Relaxed structures: Immm CsO(010) on F-43m InP(111)B

2 cells of CsO(010) on 4 of InP(111)B, with [10-1] along [10-1]; the film is strained by −2.8% and −3.7% in the plane and +2.5% along its normal. The learned potential PET-MAD placed the film on the substrate, for up to three pairs of terminations. DFT then relaxed up to 6 Å on each side of the interface, with the rest of the substrate held and the rest of the film rigid, and the same atoms of each slab alone.

The strained slab of Immm CsO(010) alone (24 Cs and 24 O atoms), relaxed in r2SCAN+rVV10:
48
Lattice="8.3241 0 0 -4.162 7.2089 0 0 0 30.72" pbc="T T F"
O 3.311 1.949 6.563
O 1.227 5.552 6.564
Cs 0.725 2.859 7.149
Cs -1.357 6.465 7.148
Cs 5.888 1.032 7.173
Cs 3.805 4.638 7.178
O 3.298 1.941 8.056
O 1.214 5.546 8.057
O -0.861 1.941 9.677
O -2.945 5.545 9.678
Cs 1.764 1.055 10.474
Cs 4.849 2.834 10.488
Cs -0.32 4.66 10.477
Cs 2.765 6.439 10.49
O -0.854 1.946 11.174
O -2.938 5.551 11.175
O 3.293 1.949 12.99
O 1.212 5.554 12.99
Cs 5.919 1.042 13.742
Cs 0.669 2.853 13.742
Cs 3.838 4.647 13.742
Cs -1.412 6.458 13.742
O 3.293 1.949 14.493
O 1.212 5.554 14.493
O -0.869 1.949 16.261
O -2.95 5.554 16.261
Cs 1.757 1.042 17.013
Cs 4.831 2.853 17.013
Cs -0.324 4.647 17.013
Cs 2.75 6.458 17.013
O -0.869 1.949 17.764
O -2.95 5.554 17.764
O 3.293 1.949 19.531
O 1.212 5.554 19.531
Cs 5.914 1.056 20.258
Cs 0.67 2.839 20.252
Cs 3.833 4.66 20.258
Cs -1.411 6.444 20.252
O 3.289 1.948 21.039
O 1.208 5.552 21.039
O -0.878 1.943 22.648
O -2.959 5.547 22.648
Cs 1.709 1.027 23.575
Cs 4.872 2.862 23.589
Cs -0.371 4.631 23.575
Cs 2.792 6.466 23.589
O -0.869 1.946 24.149
O -2.95 5.551 24.149

The interface (24 Cs, 28 In, 24 O and 28 P atoms), relaxed in r2SCAN+rVV10:
104
Lattice="8.3241 0 0 -4.162 7.2089 0 0 0 57.6" pbc="T T F"
P -2.079 6.01 7.16
In -2.077 3.839 8.728
In -3.952 7.098 8.734
In -0.203 7.091 8.735
P 6.247 1.202 9.318
In 2.088 3.614 9.619
P 2.087 1.191 9.909
P -0.014 4.817 9.908
P 4.189 4.822 9.91
In 6.242 1.203 12.098
In 2.081 1.203 12.434
In 0.002 4.806 12.434
In 4.161 4.806 12.435
P 0 2.403 13.194
P 4.162 2.403 13.194
P -2.081 6.007 13.194
P 2.081 6.007 13.194
In 0 2.403 15.743
In 4.162 2.403 15.743
In -2.081 6.007 15.743
In 2.081 6.007 15.743
P 0 0 16.593
P 4.162 0 16.593
P -2.081 3.604 16.593
P 2.081 3.604 16.593
In 0 0 19.141
In 4.162 0 19.141
In -2.081 3.604 19.141
In 2.081 3.604 19.141
P 2.081 1.202 19.991
P 6.243 1.202 19.991
P 0 4.806 19.991
P 4.162 4.806 19.991
In 2.081 1.202 22.54
In 6.243 1.202 22.54
In 0 4.806 22.54
In 4.162 4.806 22.54
P 0 2.403 23.389
P 4.162 2.403 23.389
P -2.081 6.007 23.389
P 2.081 6.007 23.389
In 4.135 2.398 25.946
In 2.073 6.015 25.933
In -0.017 2.389 25.952
In -2.104 6.015 25.953
P 2.05 3.623 26.801
P 6.23 3.605 26.811
P -0.005 7.19 26.808
P 4.138 7.201 26.775
In 4.141 0.305 29.35
In 2.351 3.437 29.334
In 5.943 3.445 29.343
In 4.125 7.195 29.323
P 1.998 1.171 30.314
P 6.272 1.172 30.439
P 4.135 4.852 30.442
O 0.997 3.01 32.929
O -1.07 6.597 32.929
Cs 1.571 5.73 33.201
Cs 3.623 2.111 33.261
Cs 0.496 0.306 33.402
Cs -1.613 3.896 33.353
O 1.034 3.084 34.367
O -0.992 6.591 34.367
O 5.239 3.06 35.989
O 3.184 6.679 35.995
Cs 4.701 0.335 36.661
Cs -0.471 2.178 36.722
Cs 2.608 3.959 36.661
Cs -2.541 5.764 36.722
O 5.215 3.047 37.465
O 3.148 6.66 37.472
O 1.079 3.067 39.21
O -1.002 6.671 39.21
Cs 0.536 0.366 39.962
Cs 3.705 2.16 39.962
Cs -1.545 3.971 39.962
Cs 1.624 5.764 39.962
O 1.079 3.067 40.713
O -1.002 6.671 40.713
O 5.241 3.067 42.48
O 3.16 6.671 42.48
Cs 4.698 0.366 43.232
Cs -0.457 2.16 43.232
Cs 2.617 3.971 43.232
Cs -2.538 5.764 43.232
O 5.241 3.067 43.983
O 3.16 6.671 43.983
O 1.079 3.067 45.751
O -1.002 6.671 45.751
Cs 0.537 0.352 46.472
Cs 3.7 2.174 46.477
Cs -1.544 3.957 46.472
Cs 1.619 5.778 46.477
O 1.075 3.066 47.259
O -1.006 6.67 47.259
O 5.232 3.06 48.868
O 3.151 6.665 48.868
Cs 4.739 0.375 49.808
Cs -0.505 2.144 49.795
Cs 2.658 3.979 49.808
Cs -2.586 5.749 49.795
O 5.241 3.064 50.369
O 3.16 6.668 50.369
